Relaxed structures from a DFT study of these cases:
- Zn (P63/mmc)
- pseudomorphic Zn on Au(100)

They can include metastable forms and reference structures, such as a clean host or a free molecule. Learned potentials proposed many of the starting structures, and made any amorphous part.

Whole layers (Au9Zn), relaxed in r2SCAN+rVV10 with the first 2 atoms held:
10
Lattice="2.8996 0 0 0 2.8996 0 0 0 38.4" pbc="T T F"
Au 0 0 2
Au 1.45 1.45 4.05
Au 0 0 6.101
Au 1.45 1.45 8.155
Au 0 0 10.208
Au 1.45 1.45 12.264
Au 0 0 14.315
Au 1.45 1.45 16.371
Au 0 0 18.474
Zn 1.45 1.45 20.178

Whole layers (Au9Zn), relaxed in PBEsol with the first 2 atoms held:
10
Lattice="2.8872 0 0 0 2.8872 0 0 0 38.236" pbc="T T F"
Au 0 0 1.991
Au 1.444 1.444 4.033
Au 0 0 6.073
Au 1.444 1.444 8.116
Au 0 0 10.16
Au 1.444 1.444 12.206
Au 0 0 14.247
Au 1.444 1.444 16.292
Au 0 0 18.379
Zn 1.444 1.444 20.099

Whole layers (Au9Zn), relaxed in rev-vdW-DF2 with the first 2 atoms held:
10
Lattice="2.9225 0 0 0 2.9225 0 0 0 38.7026" pbc="T T F"
Au 0 0 2.016
Au 1.461 1.461 4.082
Au 0 0 6.146
Au 1.461 1.461 8.214
Au 0 0 10.282
Au 1.461 1.461 12.351
Au 0 0 14.418
Au 1.461 1.461 16.487
Au 0 0 18.604
Zn 1.461 1.461 20.373

Whole layers (Au9Zn), relaxed in RPBE with the first 2 atoms held:
10
Lattice="2.9686 0 0 0 2.9686 0 0 0 39.3132" pbc="T T F"
Au 0 0 2.048
Au 1.484 1.484 4.147
Au 0 0 6.243
Au 1.484 1.484 8.346
Au 0 0 10.448
Au 1.484 1.484 12.553
Au 0 0 14.653
Au 1.484 1.484 16.754
Au 0 0 18.909
Zn 1.484 1.484 20.687

Whole layers (Au9Zn2), relaxed in r2SCAN+rVV10 with the first 2 atoms held:
11
Lattice="2.8996 0 0 0 2.8996 0 0 0 38.4" pbc="T T F"
Au 0 0 2
Au 1.45 1.45 4.05
Au 0 0 6.101
Au 1.45 1.45 8.157
Au 0 0 10.212
Au 1.45 1.45 12.267
Au 0 0 14.323
Au 1.45 1.45 16.377
Au 0 0 18.489
Zn 1.45 1.45 20.241
Zn 0 0 21.83

Whole layers (Au9Zn2), relaxed in PBEsol with the first 2 atoms held:
11
Lattice="2.8872 0 0 0 2.8872 0 0 0 38.236" pbc="T T F"
Au 0 0 1.991
Au 1.444 1.444 4.033
Au 0 0 6.072
Au 1.444 1.444 8.116
Au 0 0 10.159
Au 1.444 1.444 12.204
Au 0 0 14.248
Au 1.444 1.444 16.291
Au 0 0 18.389
Zn 1.444 1.444 20.149
Zn 0 0 21.766

Whole layers (Au9Zn2), relaxed in rev-vdW-DF2 with the first 2 atoms held:
11
Lattice="2.9225 0 0 0 2.9225 0 0 0 38.7026" pbc="T T F"
Au 0 0 2.016
Au 1.461 1.461 4.082
Au 0 0 6.146
Au 1.461 1.461 8.215
Au 0 0 10.284
Au 1.461 1.461 12.353
Au 0 0 14.423
Au 1.461 1.461 16.49
Au 0 0 18.616
Zn 1.461 1.461 20.404
Zn 0 0 22.1

Whole layers (Au9Zn2), relaxed in RPBE with the first 2 atoms held:
11
Lattice="2.9686 0 0 0 2.9686 0 0 0 39.3132" pbc="T T F"
Au 0 0 2.048
Au 1.484 1.484 4.147
Au 0 0 6.244
Au 1.484 1.484 8.348
Au 0 0 10.451
Au 1.484 1.484 12.555
Au 0 0 14.658
Au 1.484 1.484 16.758
Au 0 0 18.919
Zn 1.484 1.484 20.729
Zn 0 0 22.47

Whole layers (Au9Zn3), relaxed in r2SCAN+rVV10 with the first 2 atoms held:
12
Lattice="2.8996 0 0 0 2.8996 0 0 0 38.4" pbc="T T F"
Au 0 0 2
Au 1.45 1.45 4.05
Au 0.001 0.001 6.099
Au 1.451 1.451 8.152
Au 0.002 0.002 10.205
Au 1.452 1.452 12.259
Au 0.002 0.002 14.312
Au 1.452 1.452 16.369
Au 0.002 0.002 18.483
Zn 1.452 1.452 20.251
Zn 0.002 0.002 21.961
Zn 1.452 1.452 23.608

Whole layers (Au9Zn3), relaxed in PBEsol with the first 2 atoms held:
12
Lattice="2.8872 0 0 0 2.8872 0 0 0 38.236" pbc="T T F"
Au 0 0 1.991
Au 1.444 1.444 4.033
Au 2.886 2.886 6.071
Au 1.44 1.44 8.116
Au 2.883 2.883 10.16
Au 1.438 1.438 12.205
Au 2.88 2.88 14.249
Au 1.436 1.436 16.296
Au 2.879 2.879 18.396
Zn 1.435 1.435 20.175
Zn 2.879 2.879 21.897
Zn 1.435 1.435 23.578

Whole layers (Au9Zn3), relaxed in rev-vdW-DF2 with the first 2 atoms held:
12
Lattice="2.9225 0 0 0 2.9225 0 0 0 38.7026" pbc="T T F"
Au 0 0 2.016
Au 1.461 1.461 4.082
Au 2.92 2.92 6.147
Au 1.456 1.456 8.218
Au 2.915 2.915 10.289
Au 1.452 1.452 12.36
Au 2.913 2.913 14.431
Au 1.451 1.451 16.503
Au 2.912 2.912 18.634
Zn 1.45 1.45 20.439
Zn 2.91 2.91 22.202
Zn 1.449 1.449 23.975

Whole layers (Au9Zn3), relaxed in RPBE with the first 2 atoms held:
12
Lattice="2.9686 0 0 0 2.9686 0 0 0 39.3132" pbc="T T F"
Au 0 0 2.048
Au 1.484 1.484 4.147
Au 2.968 2.968 6.245
Au 1.483 1.483 8.349
Au 2.967 2.967 10.454
Au 1.483 1.483 12.559
Au 2.967 2.967 14.663
Au 1.483 1.483 16.767
Au 2.967 2.967 18.937
Zn 1.483 1.483 20.765
Zn 2.967 2.967 22.582
Zn 1.483 1.483 24.393

Whole layers (Au9Zn), relaxed in r2SCAN+rVV10 with the first 2 atoms held:
10
Lattice="2.8996 0 0 0 2.8996 0 0 0 38.4" pbc="T T F"
Au 0 0 2
Au 1.45 1.45 4.05
Au 0 0 6.102
Au 1.45 1.45 8.159
Au 0 0 10.214
Au 1.45 1.45 12.271
Au 0 0 14.325
Au 1.45 1.45 16.443
Zn 0 0 18.212
Au 1.45 1.45 19.924

Whole layers (Au9Zn), relaxed in PBEsol with the first 2 atoms held:
10
Lattice="2.8872 0 0 0 2.8872 0 0 0 38.236" pbc="T T F"
Au 0 0 1.991
Au 1.444 1.444 4.033
Au 0 0 6.072
Au 1.444 1.444 8.117
Au 0 0 10.161
Au 1.444 1.444 12.207
Au 0 0 14.251
Au 1.444 1.444 16.353
Zn 0 0 18.131
Au 1.444 1.444 19.847

Whole layers (Au9Zn), relaxed in rev-vdW-DF2 with the first 2 atoms held:
10
Lattice="2.9225 0 0 0 2.9225 0 0 0 38.7026" pbc="T T F"
Au 0 0 2.016
Au 1.461 1.461 4.082
Au 0 0 6.146
Au 1.461 1.461 8.215
Au 0 0 10.284
Au 1.461 1.461 12.354
Au 0 0 14.423
Au 1.461 1.461 16.555
Zn 0 0 18.351
Au 1.461 1.461 20.093

Whole layers (Au9Zn), relaxed in RPBE with the first 2 atoms held:
10
Lattice="2.9686 0 0 0 2.9686 0 0 0 39.3132" pbc="T T F"
Au 0 0 2.048
Au 1.484 1.484 4.147
Au 0 0 6.244
Au 1.484 1.484 8.348
Au 0 0 10.451
Au 1.484 1.484 12.555
Au 0 0 14.656
Au 1.484 1.484 16.829
Zn 0 0 18.655
Au 1.484 1.484 20.424
